Relaxed structures: Fd-3m YRh2(111) on Cmcm CaAg(010)

3 cells of YRh2(111) on 4 of CaAg(010), with [11-2] along [20-1]; the film is strained by +2.5% and +0.3% in the plane and −1.1% along its normal. The learned potential PET-MAD placed the film on the substrate, for up to three pairs of terminations. DFT then relaxed up to 6 Å on each side of the interface, with the rest of the substrate held and the rest of the film rigid, and the same atoms of each slab alone.

The interface (24 Ag, 24 Ca, 36 Rh and 18 Y atoms), relaxed in r2SCAN+rVV10:
102
Lattice="7.9589 4.6953 0 -7.9589 4.6953 0 0 0 40.96" pbc="T T F"
Ca 0.002 1.175 6.569
Ca -3.978 5.87 6.569
Ca 0.002 5.87 6.569
Ca 3.981 5.87 6.569
Ag -5.971 3.523 7.343
Ag -1.992 3.523 7.343
Ag 1.988 3.523 7.343
Ag 5.967 3.523 7.343
Ag -1.99 1.174 8.961
Ag 1.99 1.174 8.961
Ag -1.99 5.869 8.961
Ag 1.99 5.869 8.961
Ca -3.983 3.521 9.725
Ca -0.003 3.521 9.725
Ca 3.976 3.521 9.725
Ca -0.003 8.216 9.725
Ca -1.99 1.174 12.132
Ca 1.99 1.174 12.132
Ca -1.99 5.869 12.132
Ca 1.99 5.869 12.132
Ag -3.979 3.522 12.907
Ag 0 3.522 12.907
Ag 3.979 3.522 12.907
Ag 0 8.217 12.907
Ag 0 1.174 14.556
Ag -3.979 5.869 14.556
Ag 0 5.869 14.556
Ag 3.979 5.869 14.556
Ca -5.969 3.521 15.332
Ca -1.99 3.522 15.332
Ca 1.99 3.522 15.332
Ca 5.969 3.522 15.332
Ca 3.964 6.08 17.649
Ca -3.983 5.622 17.713
Ca -0.029 1.146 17.791
Ca -0.014 5.921 17.794
Ag 1.591 3.528 18.411
Ag -1.767 8.221 18.393
Ag -1.723 3.55 18.734
Ag 1.794 8.248 18.689
Ca 3.911 3.459 20.033
Ag 2.163 5.891 20.049
Ag 5.718 5.879 20.044
Ag -5.949 5.858 20.169
Ag -2.091 5.87 20.175
Ca -4.02 3.627 21.4
Ca 0.904 3.648 21.667
Ca -1.029 8.343 21.681
Rh -4.03 6.744 22.303
Rh -1.443 2.099 22.372
Rh 1.329 6.794 22.371
Y 3.921 5.27 22.963
Y -6.576 5.291 23.077
Y -1.486 5.293 23.086
Rh -2.709 2.919 24.506
Rh -0.069 2.925 24.504
Rh 2.599 2.937 24.469
Rh -4.035 5.28 24.536
Rh 1.258 5.279 24.512
Rh 6.589 5.28 24.512
Rh -2.709 7.631 24.473
Rh -0.041 7.623 24.506
Rh 2.6 7.612 24.504
Y 3.924 5.271 26.142
Y -6.697 5.272 26.193
Y -1.372 5.272 26.198
Rh -4.036 3.722 26.627
Rh 1.275 3.711 26.62
Rh -1.388 8.407 26.621
Y -1.39 2.165 27.143
Y -4.035 6.872 27.131
Y 1.281 6.861 27.142
Rh 1.273 2.156 28.766
Rh -5.358 4.505 28.768
Rh -2.708 4.505 28.762
Rh -0.052 4.505 28.768
Rh 2.598 4.505 28.762
Rh 5.254 4.505 28.768
Rh -1.38 6.851 28.766
Rh 3.926 6.851 28.766
Rh -0.055 9.2 28.762
Y -1.38 2.157 30.382
Y -4.033 6.853 30.382
Y 1.273 6.853 30.382
Rh -6.689 5.301 30.967
Rh -1.383 5.301 30.967
Rh 3.923 5.301 30.967
Y -4.032 3.748 31.281
Y 1.274 3.748 31.281
Y -1.379 8.443 31.281
Rh -0.075 1.413 33.026
Rh -1.373 3.709 33.019
Rh 3.933 3.709 33.019
Rh -5.331 6.104 33.022
Rh -2.728 6.109 33.026
Rh -0.025 6.104 33.022
Rh 2.578 6.109 33.026
Rh 5.281 6.104 33.022
Rh 1.28 8.404 33.019
Y -4.017 3.741 34.389
Y 1.289 3.741 34.389
Y -1.363 8.437 34.389

The strained slab of Fd-3m YRh2(111) alone (36 Rh and 18 Y atoms), relaxed in r2SCAN+rVV10:
54
Lattice="7.9589 4.6953 0 -7.9589 4.6953 0 0 0 25.6" pbc="T T F"
Rh -1.39 2.094 6.836
Rh -4.043 6.79 6.836
Rh 1.263 6.79 6.836
Y -6.698 5.258 7.263
Y -1.392 5.258 7.263
Y 3.914 5.258 7.263
Rh -2.719 2.913 8.908
Rh -0.063 2.913 8.908
Rh 2.587 2.913 8.908
Rh -4.044 5.25 8.888
Rh 1.262 5.25 8.888
Rh 6.568 5.25 8.888
Rh -2.716 7.609 8.908
Rh -0.066 7.609 8.908
Rh 2.59 7.609 8.908
Y -6.696 5.269 10.5
Y -1.39 5.269 10.5
Y 3.916 5.269 10.5
Rh -4.044 3.723 11.022
Rh 1.262 3.723 11.022
Rh -1.391 8.419 11.022
Y -1.39 2.167 11.5
Y -4.043 6.862 11.5
Y 1.263 6.862 11.5
Rh -2.716 4.516 13.146
Rh 2.59 4.516 13.146
Rh -0.063 9.211 13.146
Rh 1.265 2.167 13.15
Rh -5.367 4.516 13.151
Rh -0.061 4.516 13.151
Rh 5.245 4.516 13.151
Rh -1.388 6.863 13.15
Rh 3.918 6.863 13.15
Y -1.389 2.168 14.766
Y -4.042 6.864 14.766
Y 1.264 6.864 14.766
Rh -6.698 5.312 15.351
Rh -1.391 5.312 15.351
Rh 3.914 5.312 15.351
Y -4.04 3.759 15.665
Y 1.266 3.759 15.665
Y -1.387 8.454 15.665
Rh -0.083 1.424 17.41
Rh -1.382 3.72 17.402
Rh 3.924 3.72 17.402
Rh -5.34 6.115 17.405
Rh -2.736 6.12 17.41
Rh -0.034 6.115 17.405
Rh 2.57 6.12 17.41
Rh 5.272 6.115 17.405
Rh 1.271 8.415 17.402
Y -4.025 3.753 18.772
Y 1.281 3.753 18.772
Y -1.372 8.448 18.772

The interface (24 Ag, 24 Ca, 36 Rh and 18 Y atoms), relaxed in r2SCAN+rVV10:
102
Lattice="7.9589 4.6953 0 -7.9589 4.6953 0 0 0 40.96" pbc="T T F"
Ca 0.002 1.175 6.779
Ca -3.978 5.87 6.779
Ca 0.002 5.87 6.779
Ca 3.981 5.87 6.779
Ag -5.971 3.523 7.553
Ag -1.992 3.523 7.553
Ag 1.988 3.523 7.553
Ag 5.967 3.523 7.553
Ag -1.99 1.174 9.172
Ag 1.99 1.174 9.172
Ag -1.99 5.869 9.172
Ag 1.99 5.869 9.172
Ca -3.983 3.521 9.935
Ca -0.003 3.521 9.935
Ca 3.976 3.521 9.935
Ca -0.003 8.216 9.935
Ca -1.99 1.174 12.342
Ca 1.99 1.174 12.342
Ca -1.99 5.869 12.342
Ca 1.99 5.869 12.342
Ag -3.979 3.522 13.118
Ag 0 3.522 13.118
Ag 3.979 3.522 13.118
Ag 0 8.217 13.118
Ag 0 1.174 14.766
Ag -3.979 5.869 14.766
Ag 0 5.869 14.766
Ag 3.979 5.869 14.766
Ca -5.969 3.521 15.542
Ca -1.99 3.522 15.542
Ca 1.99 3.522 15.542
Ca 5.969 3.522 15.542
Ca 0.082 1.171 17.939
Ca 3.98 5.843 17.87
Ca -0.079 5.867 17.939
Ca -3.978 5.889 18.158
Ag -5.923 3.548 18.661
Ag -2.032 3.548 18.66
Ag 1.982 3.47 18.71
Ag -1.979 8.166 18.709
Ag -1.899 1.176 20.201
Ag 1.902 5.871 20.202
Ag 1.925 1.202 21.035
Ca -0.064 3.558 20.993
Ag -1.918 5.898 21.041
Ca 0.068 8.256 20.993
Ca -3.977 3.332 21.06
Ca 3.982 3.749 21.054
Y -1.43 1.221 23.287
Y 1.431 5.915 23.286
Y -3.979 5.876 23.385
Rh -6.589 4.323 23.534
Rh -1.367 4.322 23.534
Rh 3.98 4.387 23.688
Y 1.314 2.769 24.361
Y -1.312 7.465 24.36
Y -3.979 2.809 24.553
Rh 0.008 0.433 25.749
Rh -0.005 5.128 25.748
Rh -1.304 2.799 25.793
Rh 3.981 2.803 25.825
Rh -5.332 5.131 25.831
Rh -2.624 5.131 25.83
Rh 1.307 7.494 25.793
Rh 2.66 5.124 25.86
Rh 5.301 5.123 25.859
Y 1.327 2.784 27.549
Y -1.322 7.479 27.549
Y -3.976 2.782 27.633
Rh -1.294 1.246 27.921
Rh -3.978 5.92 27.931
Rh 1.297 5.941 27.921
Y -6.63 4.37 28.479
Y -1.324 4.37 28.479
Y 3.982 4.37 28.479
Rh -2.624 2.006 30.12
Rh -0.018 2.011 30.112
Rh 2.682 2.006 30.12
Rh -3.974 4.4 30.115
Rh 1.332 4.4 30.115
Rh 6.638 4.4 30.115
Rh -2.671 6.707 30.112
Rh 0.029 6.701 30.12
Rh 2.635 6.707 30.112
Y -6.629 4.38 31.74
Y -1.323 4.38 31.74
Y 3.983 4.38 31.74
Rh -3.977 2.819 32.17
Rh 1.329 2.819 32.17
Rh -1.324 7.515 32.17
Y -1.326 1.27 33.09
Y -3.979 5.965 33.09
Y 1.327 5.965 33.09
Rh 1.329 1.245 34.217
Rh -5.313 3.62 34.218
Rh -2.638 3.627 34.213
Rh -0.007 3.62 34.218
Rh 2.668 3.627 34.213
Rh 5.299 3.62 34.218
Rh -1.324 5.941 34.217
Rh 3.982 5.941 34.217
Rh 0.015 8.323 34.213

The strained slab of Fd-3m YRh2(111) alone (36 Rh and 18 Y atoms), relaxed in r2SCAN+rVV10:
54
Lattice="7.9589 4.6953 0 -7.9589 4.6953 0 0 0 24" pbc="T T F"
Y -1.323 1.195 6.472
Y -3.976 5.885 6.471
Y 1.332 5.892 6.473
Rh -6.625 4.369 6.883
Rh -1.326 4.37 6.883
Rh 3.984 4.373 6.883
Y -3.974 2.799 7.649
Y 1.332 2.801 7.647
Y -1.324 7.495 7.647
Rh 0.012 0.46 9.035
Rh -5.309 5.154 9.038
Rh -2.642 5.155 9.039
Rh -0.003 5.155 9.035
Rh 2.664 5.155 9.037
Rh 5.303 5.154 9.037
Rh -1.322 2.825 9.058
Rh 3.984 2.825 9.057
Rh 1.331 7.521 9.058
Y -3.975 2.801 10.8
Y 1.331 2.801 10.799
Y -1.321 7.497 10.8
Rh -1.322 1.246 11.158
Rh -3.976 5.943 11.158
Rh 1.33 5.942 11.158
Y -6.628 4.393 11.712
Y -1.322 4.393 11.712
Y 3.984 4.393 11.712
Rh -0.015 2.034 13.345
Rh -3.972 4.422 13.347
Rh 1.334 4.422 13.347
Rh 6.64 4.422 13.347
Rh -2.668 6.729 13.345
Rh 2.637 6.729 13.345
Rh -2.622 2.028 13.353
Rh 2.684 2.028 13.353
Rh 0.031 6.724 13.353
Y -6.627 4.403 14.972
Y -1.321 4.403 14.972
Y 3.985 4.403 14.972
Rh -3.975 2.842 15.403
Rh 1.331 2.842 15.403
Rh -1.322 7.537 15.403
Y -1.323 1.292 16.322
Y -3.976 5.988 16.322
Y 1.329 5.988 16.322
Rh 1.331 1.268 17.449
Rh -2.636 3.65 17.445
Rh 2.67 3.65 17.445
Rh -1.322 5.963 17.449
Rh 3.984 5.963 17.449
Rh 0.017 8.345 17.445
Rh -5.311 3.643 17.45
Rh -0.005 3.643 17.45
Rh 5.301 3.643 17.45

The interface (24 Ag, 24 Ca, 36 Rh and 18 Y atoms), relaxed in r2SCAN+rVV10:
102
Lattice="7.9589 4.6953 0 -7.9589 4.6953 0 0 0 40.96" pbc="T T F"
Ca 0.002 1.175 6.511
Ca -3.978 5.87 6.511
Ca 0.002 5.87 6.511
Ca 3.981 5.87 6.511
Ag -5.971 3.523 7.285
Ag -1.992 3.523 7.285
Ag 1.988 3.523 7.285
Ag 5.967 3.523 7.285
Ag -1.99 1.174 8.904
Ag 1.99 1.174 8.904
Ag -1.99 5.869 8.904
Ag 1.99 5.869 8.904
Ca -3.983 3.521 9.667
Ca -0.003 3.521 9.667
Ca 3.976 3.521 9.667
Ca -0.003 8.216 9.667
Ca -1.99 1.174 12.074
Ca 1.99 1.174 12.074
Ca -1.99 5.869 12.074
Ca 1.99 5.869 12.074
Ag -3.979 3.522 12.85
Ag 0 3.522 12.85
Ag 3.979 3.522 12.85
Ag 0 8.217 12.85
Ag 0 1.174 14.498
Ag -3.979 5.869 14.498
Ag 0 5.869 14.498
Ag 3.979 5.869 14.498
Ca -5.969 3.521 15.274
Ca -1.99 3.522 15.274
Ca 1.99 3.522 15.274
Ca 5.969 3.522 15.274
Ca -0.016 1.176 17.618
Ca -3.953 5.872 17.617
Ca 0.123 5.879 17.689
Ca 3.866 5.879 17.686
Ag -1.985 3.544 18.411
Ag 5.978 3.543 18.411
Ag 1.995 3.615 18.602
Ag 1.996 8.128 18.653
Ag -5.96 5.868 19.865
Ag -1.731 5.899 19.879
Ag 5.721 5.899 19.875
Ag 2.007 5.914 20.619
Ca -0.11 3.154 20.98
Ca 4.104 3.162 20.978
Ca -3.776 3.938 21.085
Ca -0.185 8.639 21.087
Y -0.733 5.855 22.632
Y 4.75 5.855 22.636
Y -5.953 5.864 22.78
Rh -0.623 1.174 23.895
Rh -4.645 3.468 23.933
Rh -1.96 3.497 23.856
Rh 0.663 3.515 23.945
Rh 3.359 3.515 23.945
Rh -3.317 5.869 23.895
Rh 2.01 5.863 23.859
Rh -1.978 8.19 23.858
Rh 0.708 8.164 23.93
Y -0.64 5.857 25.646
Y 4.668 5.858 25.648
Y -5.944 5.859 25.719
Rh -3.287 4.305 25.981
Rh 2.013 4.351 25.989
Rh -0.646 9 25.981
Y -0.645 2.763 26.578
Y 4.674 2.763 26.578
Y 2.013 7.442 26.576
Rh 0.687 0.411 28.148
Rh -1.966 5.107 28.148
Rh 3.34 5.107 28.148
Rh -3.291 2.758 28.152
Rh 2.015 2.758 28.152
Rh -4.616 5.107 28.153
Rh 0.69 5.107 28.153
Rh 5.996 5.107 28.153
Rh -0.638 7.454 28.152
Y -0.636 2.761 29.825
Y 4.67 2.761 29.825
Y 2.017 7.457 29.825
Rh 2.016 1.205 30.286
Rh -0.637 5.901 30.286
Rh 4.669 5.901 30.286
Y -3.288 4.35 30.792
Y 2.018 4.35 30.792
Y 7.324 4.35 30.792
Rh -1.972 1.991 32.446
Rh 0.702 1.998 32.442
Rh 3.334 1.991 32.446
Rh -5.948 4.359 32.44
Rh -0.642 4.359 32.44
Rh 4.664 4.359 32.44
Rh -1.951 6.693 32.442
Rh 0.681 6.686 32.446
Rh 3.355 6.693 32.442
Y -3.287 4.345 34.006
Y 2.019 4.345 34.006
Y 7.324 4.345 34.006
Rh -0.631 2.799 34.476
Rh 4.675 2.799 34.476
Rh 2.022 7.494 34.476

The strained slab of Fd-3m YRh2(111) alone (36 Rh and 18 Y atoms), relaxed in r2SCAN+rVV10:
54
Lattice="7.9589 4.6953 0 -7.9589 4.6953 0 0 0 25.6" pbc="T T F"
Y -5.93 5.891 6.839
Y -0.624 5.891 6.839
Y 4.682 5.891 6.839
Rh -0.63 1.216 8.232
Rh -4.623 3.533 8.219
Rh -1.943 3.535 8.221
Rh 0.683 3.533 8.219
Rh 3.363 3.535 8.221
Rh 5.989 3.533 8.219
Rh -3.283 5.912 8.232
Rh 2.023 5.912 8.232
Rh 0.71 8.23 8.221
Y 2.021 1.193 9.916
Y -0.631 5.889 9.916
Y 4.675 5.889 9.916
Rh -3.285 4.34 10.295
Rh 2.021 4.34 10.295
Rh 7.327 4.34 10.295
Y -0.632 2.791 10.865
Y 4.674 2.791 10.865
Y 2.021 7.486 10.865
Rh 0.694 0.438 12.443
Rh -3.284 2.785 12.448
Rh 2.022 2.785 12.448
Rh -4.609 5.133 12.449
Rh -1.959 5.133 12.443
Rh 0.697 5.133 12.449
Rh 3.347 5.133 12.443
Rh 6.003 5.133 12.449
Rh -0.631 7.48 12.448
Y -0.63 2.788 14.12
Y 4.676 2.788 14.12
Y 2.023 7.483 14.12
Rh 2.022 1.232 14.581
Rh -0.63 5.927 14.581
Rh 4.675 5.927 14.581
Y -3.281 4.376 15.087
Y 2.025 4.376 15.087
Y 7.33 4.376 15.087
Rh -1.966 2.017 16.741
Rh 0.708 2.025 16.738
Rh 3.34 2.017 16.741
Rh -5.941 4.385 16.735
Rh -0.635 4.385 16.735
Rh 4.67 4.385 16.735
Rh -1.945 6.72 16.738
Rh 0.687 6.713 16.741
Rh 3.361 6.72 16.738
Y -3.281 4.371 18.302
Y 2.025 4.371 18.302
Y 7.331 4.371 18.302
Rh -0.625 2.825 18.772
Rh 4.681 2.825 18.772
Rh 2.028 7.521 18.772
